Relaxed structures from a DFT study of interstitial H in amorphous In-Ga-Zn oxide (In:Ga:Zn = 5:1:3)

They can include metastable forms and reference structures, such as a clean host or a free molecule. Learned potentials proposed many of the starting structures, and made any amorphous part.

A periodic cell (Ga8HIn40O96Zn24, charge +1), relaxed in r2SCAN:
169
Lattice="12.9704 0 0 0 12.9704 0 0 0 12.9704" pbc="T T T"
O 5.776 4.233 0.049
O 10.776 7.011 0.036
O 10.365 2.764 0.238
O 0.295 4.506 0.219
In 11.126 4.902 0.532
O 10.542 10.059 0.523
Zn 12.148 11.226 0.479
Zn 4.083 4.367 0.89
O 2.963 6.024 0.963
O 10.991 12.812 0.979
O 2.306 0.669 1.126
Zn 4.346 0.731 1.132
O 7.551 1.573 1.053
In 1.153 2.703 1.087
In 7.486 4.337 1.134
In 4.099 7.805 1.117
O 5.904 8.936 1.232
In 2.83 11.145 1.27
O 2.61 9.129 1.546
O 4.788 11.808 1.514
Zn 7.533 7.848 1.618
Zn 9.345 2.112 1.725
O 0.678 11.235 1.758
In 6.595 10.746 1.985
In 0.577 9.003 2.125
Ga 10.2 9.765 2.242
O 7.369 6.108 2.298
O 10.494 5.333 2.507
O 12.913 1.764 2.633
O 8.438 9.302 2.646
O 8.109 3.408 2.837
O 4.433 4.413 2.803
In 11.443 0.213 2.897
O 4.916 1.385 2.907
O 1.825 3.77 2.878
O 0.692 7.023 2.856
In 1.416 0.158 3.037
Zn 6.954 1.626 2.976
O 7.042 12.488 3.031
In 2.425 5.822 3.074
O 4.323 7.13 3.146
O 11.53 8.785 3.076
O 9.78 1.284 3.444
Zn 5.731 5.727 3.36
O 10.397 11.25 3.381
O 2.949 11.793 3.468
In 11.765 6.522 3.725
In 3.6 2.772 3.785
In 4.927 12.398 3.838
In 8.858 5.07 4.014
O 5.599 10.353 4.01
In 8.706 12.398 4.181
O 0.861 9.71 4.311
O 12.813 12.439 4.307
In 0.425 2.96 4.443
O 2.071 1.509 4.522
In 4.834 8.487 4.611
O 12.259 4.667 4.709
In 8.675 8.807 4.721
In 11.92 10.446 4.775
O 6.794 5.16 4.851
O 9.72 6.887 4.872
O 7.411 1.438 5.013
O 6.84 8.007 5.042
Zn 2.269 10.946 5.029
O 2.244 6.24 5.164
O 8.094 10.759 5.439
In 1.391 8.094 5.481
In 9.89 1.918 5.58
O 4.507 3.081 5.646
O 12.478 7.18 5.729
O 3.289 9.415 5.66
O 10.082 12.794 5.681
O 8.928 3.743 5.805
In 6.629 3.301 5.867
O 10.352 9.457 5.919
O 12.036 2.002 5.965
Zn 6.237 10.714 5.955
O 5.223 12.503 5.954
O 1.5 3.649 6.229
In 0.093 0.213 6.321
In 6.686 6.554 6.508
O 4.663 7.27 6.502
Zn 10.748 7.594 6.522
In 0.121 5.227 6.557
O 2.035 12.156 6.58
Zn 6.867 0.464 6.663
O 12.405 11.206 6.741
Zn 3.192 6.064 6.835
Ga 3.119 3.119 6.856
In 9.638 11.219 6.943
Zn 3.779 12.864 7.277
O 1.53 8.811 7.49
O 6.745 4.757 7.577
O 6.817 2.113 7.743
In 3.844 9.088 7.715
O 5.816 9.955 7.693
O 9.732 1.813 7.8
O 7.902 12.223 7.833
O 3.01 1.637 7.906
Zn 8.49 3.391 7.881
O 3.554 4.555 8.012
O 1.331 6.212 8.042
In 1.092 10.821 7.978
O 11.872 4.477 8.125
O 7.869 7.415 8.081
O 0.17 0.904 8.433
In 11.657 2.438 8.366
O 11.063 7.601 8.4
O 10.486 11.843 8.673
Zn 5.246 4.609 8.832
Zn 6.508 8.476 8.93
O 4.903 12.782 8.933
In 0.37 7.902 9.014
O 2.96 10.671 8.964
Ga 1.688 1.66 9.178
O 4.686 7.808 9.196
In 6.567 11.349 9.24
Zn 5.926 1.454 9.336
O 9.218 4.394 9.336
Zn 2.016 4.917 9.32
Zn 7.872 5.84 9.329
In 9.198 0.379 9.383
Zn 9.438 8.46 9.424
In 11.015 5.752 9.593
O 0.19 10.036 9.726
O 1.115 3.289 9.819
H 2.613 9.332 9.902
O 7.781 9.622 10.098
O 7.27 0.179 10.3
O 10.65 1.788 10.338
O 4.9 2.903 10.306
O 6.256 5.364 10.286
In 11.501 11.166 10.273
O 9.275 6.804 10.437
O 2.266 8.564 10.446
In 3.735 11.935 10.517
O 2.554 0.877 10.677
O 12.52 7.02 10.685
Ga 3.728 7.343 10.681
O 5.32 10.665 10.813
O 2.766 5.797 10.877
O 10.586 9.328 10.917
In 9.479 3.418 11.239
O 7.575 2.618 11.344
Ga 6.233 3.858 11.298
O 11.307 4.499 11.292
O 9.834 12.265 11.289
Zn 12.939 3.469 11.37
Ga 3.733 2.117 11.537
Zn 1.231 9.934 11.556
O 12.644 12.118 11.735
Ga 11.752 8.169 11.953
In 6.243 9.33 12.046
O 4.743 7.835 12.101
In 9.074 10.423 12.061
O 2.441 11.369 12.111
Zn 1.335 0.145 12.226
In 11.225 0.88 12.212
Ga 9.09 6.85 12.238
In 7.056 0.535 12.339
O 4.897 0.842 12.258
O 0.199 1.791 12.371
Zn 1.809 5.455 12.48
O 8.826 5.067 12.693
O 8.076 8.308 12.707
O 2.92 3.2 12.787
O 0.083 9.101 12.87
O 7.33 11.221 12.936

A periodic cell (Ga8HIn40O96Zn24, charge +1), relaxed in HSE06:
169
Lattice="12.9704 0 0 0 12.9704 0 0 0 12.9704" pbc="T T T"
O 10.785 7 0.023
O 5.797 4.236 0.061
O 10.372 2.767 0.229
O 0.296 4.502 0.216
In 11.127 4.897 0.527
O 10.534 10.079 0.541
Zn 12.153 11.229 0.481
Zn 4.096 4.371 0.895
O 2.985 6.039 0.974
O 11.034 12.834 0.983
O 2.293 0.656 1.134
Zn 4.331 0.717 1.144
O 7.579 1.46 1.077
In 1.158 2.704 1.085
In 7.496 4.421 1.136
In 4.104 7.828 1.125
O 5.908 8.951 1.223
In 2.808 11.143 1.273
O 2.603 9.131 1.537
O 4.759 11.795 1.528
Zn 7.546 7.884 1.614
Zn 9.329 2.109 1.707
O 0.681 11.212 1.764
In 6.566 10.756 1.979
In 0.577 8.997 2.129
O 7.364 6.147 2.303
Ga 10.213 9.769 2.257
O 10.512 5.329 2.505
O 12.932 1.773 2.636
O 8.458 9.309 2.665
O 8.117 3.429 2.786
O 4.437 4.42 2.813
O 0.688 7.015 2.837
In 11.454 0.237 2.898
O 4.9 1.372 2.921
O 1.84 3.779 2.868
In 1.426 0.173 3.048
Zn 6.946 1.609 2.969
In 2.429 5.831 3.068
O 4.335 7.15 3.145
O 11.546 8.792 3.074
O 7.027 12.451 3.066
O 9.78 1.274 3.442
Zn 5.736 5.737 3.37
O 10.418 11.262 3.383
O 2.939 11.802 3.481
In 11.778 6.509 3.722
In 3.611 2.782 3.786
In 4.916 12.388 3.848
In 8.875 5.055 4.015
O 5.571 10.341 4.018
In 8.719 12.377 4.156
O 0.849 9.698 4.336
O 12.818 12.454 4.298
In 0.441 2.972 4.434
O 2.079 1.531 4.514
In 4.83 8.478 4.631
O 12.273 4.663 4.711
In 8.672 8.798 4.723
O 6.822 5.16 4.849
In 11.925 10.466 4.776
O 9.718 6.884 4.859
O 7.372 1.472 4.993
Zn 2.271 10.93 5.032
O 2.274 6.279 5.138
O 6.84 8.021 5.071
O 8.097 10.753 5.432
In 1.377 8.087 5.497
In 9.91 1.911 5.571
O 4.503 3.104 5.644
O 12.481 7.154 5.724
O 3.286 9.399 5.68
O 10.036 12.801 5.681
O 8.949 3.722 5.787
O 12.047 1.986 5.934
In 6.625 3.307 5.86
O 10.353 9.472 5.907
O 5.222 12.505 5.949
Zn 6.238 10.715 5.95
O 1.511 3.677 6.211
In 0.116 0.225 6.315
In 6.685 6.549 6.506
O 4.673 7.265 6.512
Zn 10.759 7.608 6.507
Zn 6.871 0.476 6.644
In 0.101 5.207 6.569
O 2.028 12.152 6.587
O 12.408 11.237 6.731
Zn 3.192 6.058 6.817
Ga 3.116 3.131 6.853
In 9.614 11.226 6.93
Zn 3.779 12.873 7.273
O 1.506 8.807 7.491
O 6.743 4.749 7.554
O 6.816 2.117 7.737
In 3.844 9.095 7.72
O 5.802 9.967 7.698
O 9.744 1.789 7.801
O 7.885 12.22 7.833
O 2.999 1.648 7.895
Zn 8.498 3.371 7.871
O 3.557 4.561 8.011
O 1.305 6.208 8.033
In 1.078 10.809 7.965
O 11.867 4.452 8.135
O 7.842 7.396 8.086
O 0.175 0.941 8.422
In 11.641 2.425 8.38
O 11.059 7.581 8.392
O 10.439 11.779 8.686
Zn 5.26 4.584 8.824
Zn 6.496 8.483 8.919
O 4.893 12.776 8.941
In 0.344 7.898 9
O 2.938 10.663 8.956
Ga 1.695 1.677 9.183
O 4.663 7.832 9.205
In 6.561 11.354 9.243
Zn 5.93 1.441 9.33
O 9.22 4.373 9.336
Zn 2.027 4.939 9.326
Zn 7.875 5.822 9.323
In 9.204 0.354 9.384
Zn 9.428 8.452 9.442
In 11.011 5.741 9.589
O 0.169 10.036 9.704
O 1.145 3.3 9.84
H 2.585 9.331 9.889
O 7.757 9.618 10.101
O 7.285 0.181 10.302
O 10.641 1.77 10.342
O 4.915 2.886 10.322
O 6.267 5.332 10.282
In 11.489 11.15 10.279
O 9.281 6.787 10.43
O 2.247 8.576 10.442
In 3.718 11.91 10.5
O 2.566 0.875 10.673
O 12.508 7.023 10.666
Ga 3.713 7.371 10.692
O 5.326 10.69 10.821
O 2.752 5.829 10.891
O 10.575 9.324 10.934
In 9.487 3.41 11.241
Ga 6.242 3.845 11.312
O 11.305 4.493 11.284
O 9.844 12.252 11.294
O 7.592 2.619 11.386
Zn 12.947 3.468 11.376
Ga 3.743 2.104 11.547
Zn 1.219 9.935 11.551
O 12.639 12.112 11.722
Ga 11.757 8.16 11.946
In 6.249 9.345 12.041
O 4.729 7.874 12.106
In 9.08 10.43 12.082
O 2.441 11.369 12.106
Zn 1.334 0.144 12.219
In 11.234 0.877 12.21
Ga 9.103 6.855 12.226
In 7.052 0.543 12.33
O 4.915 0.86 12.287
O 0.2 1.789 12.377
Zn 1.81 5.486 12.506
O 8.84 5.077 12.69
O 8.078 8.301 12.695
O 2.938 3.179 12.808
O 0.076 9.095 12.866
O 7.328 11.197 12.938

A periodic cell (Ga8HIn40O96Zn24, charge -1), relaxed in r2SCAN:
169
Lattice="12.9704 0 0 0 12.9704 0 0 0 12.9704" pbc="T T T"
O 10.816 7.065 0.012
O 5.841 4.274 0.053
O 10.416 2.823 0.246
O 0.34 4.519 0.179
In 11.192 4.957 0.499
O 10.549 10.11 0.519
Zn 12.19 11.246 0.452
Zn 4.171 4.42 0.935
O 3.001 6.046 0.941
O 11.003 12.834 0.998
O 2.347 0.733 1.138
O 7.644 1.578 1.077
In 1.187 2.72 1.077
In 7.556 4.383 1.135
In 4.114 7.829 1.055
Zn 4.373 0.775 1.158
O 5.898 8.985 1.183
In 2.856 11.165 1.248
O 2.632 9.145 1.527
O 4.812 11.846 1.496
Zn 7.521 7.889 1.578
Zn 9.411 2.154 1.736
O 0.707 11.262 1.745
In 6.61 10.781 1.95
In 0.587 9.023 2.077
Ga 10.2 9.809 2.233
O 7.381 6.155 2.284
O 10.511 5.363 2.469
O 12.94 1.777 2.602
O 8.434 9.336 2.624
O 8.15 3.446 2.841
O 4.481 4.43 2.833
O 0.677 7.026 2.761
In 11.46 0.243 2.913
O 4.958 1.411 2.937
O 1.856 3.809 2.859
In 1.439 0.171 3.023
Zn 6.993 1.645 2.972
In 2.422 5.866 3.043
O 11.531 8.81 3.043
O 7.064 12.499 3.025
O 4.342 7.147 3.096
Zn 5.764 5.767 3.362
O 10.396 11.275 3.389
O 2.977 11.798 3.428
O 9.789 1.304 3.457
In 11.773 6.561 3.689
In 3.624 2.798 3.795
In 4.947 12.413 3.831
In 8.886 5.083 4.029
O 5.617 10.364 3.988
In 8.717 12.43 4.196
O 0.866 9.689 4.259
O 12.833 12.414 4.27
In 0.447 2.993 4.397
O 2.105 1.532 4.488
In 4.837 8.498 4.567
O 12.283 4.716 4.666
In 8.659 8.825 4.697
O 9.725 6.906 4.829
In 11.937 10.437 4.757
O 6.813 5.164 4.85
O 7.407 1.451 5.007
O 6.835 7.993 5.01
Zn 2.279 10.921 4.969
O 2.232 6.272 5.133
O 8.096 10.776 5.432
In 1.399 8.129 5.508
In 9.946 1.949 5.601
O 3.287 9.378 5.606
O 12.058 1.987 5.723
O 4.509 3.071 5.67
O 12.477 7.22 5.702
O 10.083 12.815 5.71
O 8.936 3.753 5.816
In 6.628 3.308 5.886
O 10.344 9.463 5.866
Zn 6.236 10.717 5.948
O 5.228 12.503 5.943
O 1.529 3.7 6.175
In 0.043 0.208 6.284
In 0.135 5.269 6.518
In 6.663 6.556 6.506
O 4.641 7.246 6.457
Zn 10.738 7.607 6.502
O 2.021 12.126 6.46
Zn 6.872 0.461 6.655
O 12.387 11.184 6.729
Zn 3.174 6.021 6.816
Ga 3.095 3.084 6.871
In 9.663 11.207 6.937
Zn 3.71 12.871 7.221
O 1.552 8.852 7.497
O 6.716 4.758 7.58
O 6.859 2.107 7.743
In 3.874 9.009 7.704
O 5.88 9.92 7.671
O 9.817 1.853 7.82
O 7.913 12.23 7.83
O 2.967 1.611 7.895
Zn 8.517 3.385 7.888
O 3.564 4.523 8.005
O 1.387 6.168 8.04
In 1.111 10.876 8.005
O 11.842 4.572 8.063
O 7.844 7.41 8.052
O 0.016 0.97 8.272
O 10.87 7.628 8.361
In 11.716 2.564 8.511
H 3.31 10.513 8.529
O 10.432 11.755 8.723
Zn 5.227 4.677 8.877
Zn 6.508 8.462 8.939
O 4.887 12.781 8.869
O 4.733 7.679 9.147
Ga 1.651 1.278 9.184
In 0.698 7.882 9.173
In 6.525 11.373 9.219
Zn 5.897 1.459 9.305
O 9.235 4.417 9.328
Zn 1.984 4.732 9.283
Zn 7.892 5.862 9.304
O 1.861 12.322 9.288
In 9.222 0.387 9.372
Zn 9.422 8.5 9.415
In 11.008 5.845 9.549
O 0.973 3.104 9.687
O 0.228 9.972 9.742
O 7.705 9.642 10.132
O 7.26 0.215 10.279
O 4.979 2.955 10.296
O 6.309 5.393 10.302
In 11.588 11.168 10.264
O 10.663 1.822 10.364
O 9.248 6.843 10.445
In 3.593 12.005 10.417
O 2.282 8.437 10.479
O 12.475 7.06 10.634
Ga 3.716 7.315 10.642
O 2.848 5.66 10.786
O 5.191 10.713 10.751
O 2.661 1.066 10.866
O 10.572 9.377 10.914
In 9.533 3.474 11.241
O 11.355 4.542 11.241
Zn 0.006 3.461 11.34
Ga 6.309 3.886 11.3
O 9.828 12.324 11.296
O 7.651 2.653 11.383
Zn 1.419 9.838 11.485
Ga 3.83 2.253 11.601
O 12.624 12.193 11.734
Ga 11.78 8.229 11.913
O 4.785 7.822 12.047
In 6.217 9.393 11.977
In 9.087 10.475 12.052
O 2.452 11.384 12.129
Zn 1.367 0.175 12.182
In 11.236 0.902 12.23
Ga 9.116 6.91 12.241
In 7.123 0.607 12.327
O 5.042 1.076 12.381
O 0.211 1.812 12.387
Zn 1.944 5.344 12.427
O 8.877 5.118 12.691
O 8.088 8.36 12.7
O 2.956 3.336 12.82
O 0.102 9.178 12.828
O 7.316 11.251 12.89

A periodic cell (Ga8HIn40O96Zn24, charge -1), relaxed in HSE06:
169
Lattice="12.9704 0 0 0 12.9704 0 0 0 12.9704" pbc="T T T"
O 5.862 4.287 0.063
O 10.42 2.825 0.236
O 0.338 4.512 0.177
In 11.193 4.949 0.496
O 10.541 10.137 0.541
Zn 12.194 11.255 0.461
Zn 4.183 4.416 0.942
O 3.022 6.053 0.958
O 11.053 12.86 1.012
O 2.336 0.738 1.145
O 7.674 1.445 1.103
In 1.192 2.721 1.073
In 7.561 4.477 1.139
In 4.122 7.84 1.066
Zn 4.358 0.754 1.168
O 5.899 8.995 1.177
In 2.839 11.151 1.25
O 2.627 9.136 1.518
O 4.784 11.828 1.498
Zn 7.535 7.929 1.58
Zn 9.39 2.151 1.716
O 0.718 11.233 1.744
In 6.579 10.789 1.943
In 0.586 9.014 2.08
O 7.372 6.199 2.292
Ga 10.214 9.818 2.25
O 10.532 5.358 2.471
O 12.963 1.791 2.6
O 8.455 9.346 2.647
O 8.156 3.467 2.785
O 4.505 4.418 2.836
O 0.671 7.02 2.752
In 11.473 0.282 2.926
O 4.941 1.389 2.947
O 1.876 3.821 2.85
In 1.454 0.187 3.027
Zn 6.981 1.624 2.963
In 2.42 5.877 3.043
O 11.546 8.817 3.041
O 4.349 7.154 3.101
O 7.044 12.457 3.063
Zn 5.768 5.768 3.375
O 10.417 11.29 3.395
O 2.97 11.806 3.435
O 9.78 1.296 3.455
In 11.783 6.552 3.691
In 3.639 2.802 3.792
In 4.937 12.4 3.846
In 8.905 5.063 4.032
O 5.588 10.348 3.994
In 8.727 12.408 4.169
O 12.848 12.419 4.248
O 0.855 9.672 4.282
In 0.465 3.011 4.383
O 2.113 1.554 4.477
In 4.835 8.484 4.585
O 12.299 4.718 4.672
In 8.659 8.816 4.701
O 6.845 5.161 4.849
O 9.726 6.902 4.811
In 11.946 10.456 4.757
O 7.355 1.485 4.986
O 6.836 8.006 5.04
Zn 2.281 10.902 4.967
O 2.25 6.301 5.116
O 8.103 10.768 5.429
In 1.388 8.123 5.531
In 9.972 1.941 5.596
O 12.071 1.946 5.635
O 3.284 9.359 5.617
O 4.501 3.1 5.664
O 12.481 7.198 5.708
O 10.022 12.827 5.712
O 8.963 3.729 5.795
In 6.62 3.308 5.877
O 10.349 9.481 5.855
Zn 6.243 10.713 5.942
O 5.231 12.498 5.942
O 1.528 3.716 6.168
In 0.086 0.224 6.263
In 0.12 5.254 6.534
In 6.659 6.545 6.504
O 4.65 7.241 6.465
Zn 10.746 7.624 6.489
O 2.022 12.118 6.456
Zn 6.881 0.467 6.638
O 12.392 11.225 6.711
Zn 3.174 6.019 6.807
Ga 3.089 3.092 6.862
In 9.649 11.217 6.927
Zn 3.712 12.863 7.225
O 1.534 8.869 7.501
O 6.709 4.741 7.553
O 6.867 2.105 7.735
In 3.871 9.028 7.7
O 5.866 9.934 7.675
O 9.841 1.837 7.825
O 7.902 12.224 7.838
O 2.971 1.616 7.878
Zn 8.531 3.366 7.873
O 3.559 4.522 8.004
O 1.375 6.177 8.032
In 1.088 10.889 8.002
O 11.843 4.549 8.077
O 7.798 7.385 8.062
O 0.037 1.017 8.233
O 10.803 7.598 8.347
H 3.298 10.526 8.522
In 11.705 2.556 8.553
O 10.413 11.719 8.724
Zn 5.239 4.636 8.863
Zn 6.485 8.468 8.929
O 4.885 12.779 8.882
Ga 1.663 1.293 9.172
O 4.697 7.712 9.151
In 0.725 7.891 9.181
In 6.514 11.375 9.223
Zn 5.909 1.449 9.298
O 9.231 4.395 9.329
Zn 1.992 4.748 9.287
Zn 7.89 5.844 9.306
O 1.858 12.332 9.273
In 9.229 0.362 9.371
Zn 9.399 8.485 9.433
In 10.998 5.841 9.537
O 0.991 3.108 9.703
O 0.206 9.982 9.728
O 7.673 9.635 10.138
O 7.279 0.218 10.286
O 4.993 2.938 10.311
O 6.306 5.364 10.292
In 11.562 11.149 10.275
O 10.657 1.806 10.375
O 9.245 6.822 10.447
In 3.577 11.992 10.404
O 2.269 8.46 10.491
O 12.46 7.074 10.592
Ga 3.703 7.343 10.652
O 2.821 5.698 10.796
O 5.188 10.736 10.759
O 2.671 1.059 10.859
O 10.555 9.369 10.933
In 9.539 3.472 11.245
O 11.352 4.54 11.229
Zn 0.006 3.457 11.348
Ga 6.312 3.879 11.314
O 9.838 12.303 11.296
O 7.664 2.663 11.428
Zn 1.394 9.855 11.491
Ga 3.832 2.242 11.607
O 12.614 12.185 11.724
Ga 11.786 8.218 11.899
In 6.217 9.408 11.973
O 4.773 7.853 12.054
In 9.089 10.476 12.079
O 2.452 11.389 12.129
Zn 1.363 0.173 12.171
In 11.245 0.895 12.233
Ga 9.132 6.917 12.237
In 7.116 0.622 12.319
O 5.054 1.101 12.41
O 0.21 1.807 12.392
Zn 1.955 5.356 12.455
O 8.895 5.13 12.696
O 8.096 8.354 12.697
O 2.965 3.333 12.823
O 0.092 9.164 12.826
O 7.311 11.221 12.892
O 10.833 7.05 12.967

A periodic cell (Ga8In40O96Zn24), relaxed in r2SCAN:
168
Lattice="12.9704 0 0 0 12.9704 0 0 0 12.9704" pbc="T T T"
O 10.802 7.059 0.029
O 5.81 4.233 0.059
O 0.309 4.521 0.2
O 10.372 2.811 0.269
In 11.162 4.95 0.519
Zn 12.194 11.235 0.47
O 10.553 10.094 0.553
Zn 4.139 4.415 0.938
O 2.969 6.039 0.938
O 11.008 12.812 1.014
Zn 4.332 0.742 1.146
O 7.588 1.581 1.085
In 1.15 2.742 1.115
In 7.522 4.388 1.143
In 4.103 7.811 1.06
O 2.307 0.767 1.172
O 5.879 8.977 1.205
In 2.843 11.126 1.317
O 4.79 11.832 1.5
Zn 7.512 7.887 1.599
O 2.621 9.108 1.593
Zn 9.365 2.165 1.77
O 0.698 11.246 1.782
In 6.585 10.78 1.975
In 0.557 9.011 2.097
O 7.36 6.154 2.294
Ga 10.175 9.832 2.266
O 10.489 5.353 2.496
O 8.411 9.341 2.643
O 12.911 1.793 2.658
O 0.605 7.001 2.722
O 8.11 3.44 2.847
O 4.487 4.393 2.822
In 11.428 0.246 2.928
O 4.907 1.395 2.923
O 1.836 3.821 2.889
Zn 6.936 1.654 2.981
In 2.37 5.885 3.027
O 7.036 12.502 3.041
In 1.419 0.188 3.058
O 4.333 7.104 3.085
O 11.509 8.835 3.085
Zn 5.752 5.723 3.371
O 10.351 11.295 3.423
O 9.78 1.33 3.5
O 2.965 11.818 3.455
In 11.741 6.568 3.717
In 3.608 2.798 3.81
In 4.937 12.43 3.881
In 8.886 5.062 4.039
O 5.586 10.368 4
In 8.669 12.467 4.242
O 0.854 9.676 4.303
O 12.806 12.421 4.287
In 0.439 3.017 4.441
O 2.078 1.547 4.538
In 4.836 8.48 4.512
O 12.233 4.717 4.713
In 8.635 8.84 4.714
O 9.707 6.908 4.848
In 11.913 10.435 4.765
O 6.826 5.152 4.856
O 7.314 1.427 5.01
Zn 2.282 10.9 4.975
O 2.188 6.314 5.099
O 6.81 8.03 5.067
O 8.045 10.784 5.468
In 1.381 8.149 5.589
O 3.304 9.347 5.599
In 10.002 1.952 5.653
O 4.498 3.099 5.683
O 12.464 7.247 5.749
O 10.056 12.826 5.74
O 8.933 3.721 5.83
O 12.114 2.012 5.873
In 6.629 3.294 5.909
O 10.314 9.472 5.883
Zn 6.184 10.701 5.987
O 5.177 12.477 6.005
O 1.552 3.773 6.188
In 0.078 0.192 6.29
O 4.622 7.129 6.401
In 6.672 6.531 6.503
Zn 10.697 7.614 6.522
O 2.009 12.081 6.467
In 0.072 5.28 6.563
Zn 6.824 0.446 6.688
Zn 3.142 5.88 6.708
O 12.361 11.178 6.736
Ga 3.085 3.058 6.881
In 9.633 11.207 6.956
Zn 3.681 12.795 7.369
O 6.696 4.747 7.591
In 3.884 8.785 7.611
O 1.722 8.947 7.606
O 5.666 9.944 7.725
O 6.906 2.097 7.766
O 2.953 1.592 7.899
O 9.871 1.847 7.859
Zn 8.555 3.371 7.906
O 7.882 12.207 7.854
O 3.523 4.507 8.03
O 1.355 6.222 8.034
O 11.83 4.538 8.106
O 7.789 7.425 8.065
In 1.031 10.936 8.051
O 0.057 0.798 8.376
O 10.829 7.617 8.377
In 11.804 2.504 8.539
O 10.422 11.746 8.737
Zn 5.197 4.708 8.87
Zn 6.473 8.48 8.965
O 4.944 12.818 8.966
Ga 1.69 1.207 9.199
O 4.712 7.643 9.158
In 0.742 7.902 9.236
O 2.236 12.188 9.168
Zn 5.967 1.491 9.35
Zn 1.923 4.739 9.267
Zn 7.867 5.868 9.316
In 6.527 11.376 9.269
In 9.238 0.387 9.391
O 9.205 4.426 9.351
Zn 9.4 8.501 9.436
In 10.991 5.84 9.569
O 0.917 3.081 9.659
O 0.206 10.001 9.759
O 7.686 9.631 10.12
O 7.301 0.201 10.321
O 4.952 2.95 10.319
O 6.268 5.41 10.306
In 11.539 11.164 10.311
O 10.669 1.813 10.394
O 9.224 6.843 10.46
O 2.329 8.533 10.483
O 12.473 7.072 10.648
Ga 3.692 7.323 10.669
In 3.741 12.152 10.657
O 2.748 5.709 10.777
O 5.179 10.662 10.767
O 2.567 1.077 10.89
O 10.549 9.365 10.946
Zn 12.949 3.448 11.348
In 9.512 3.464 11.251
Ga 6.287 3.904 11.3
O 11.333 4.541 11.265
O 9.842 12.299 11.324
O 7.614 2.651 11.372
Zn 1.419 9.905 11.504
Ga 3.787 2.26 11.597
O 12.639 12.187 11.747
Ga 11.771 8.228 11.94
In 6.216 9.373 12.01
O 4.787 7.789 12.06
In 9.082 10.468 12.105
O 2.457 11.421 12.202
Zn 1.334 0.187 12.29
In 7.09 0.597 12.349
O 4.925 0.905 12.279
In 11.219 0.9 12.259
Ga 9.103 6.907 12.255
O 0.178 1.825 12.43
Zn 1.886 5.364 12.434
O 8.852 5.116 12.704
O 8.08 8.365 12.718
O 2.929 3.328 12.821
O 0.105 9.188 12.832
O 7.299 11.245 12.909
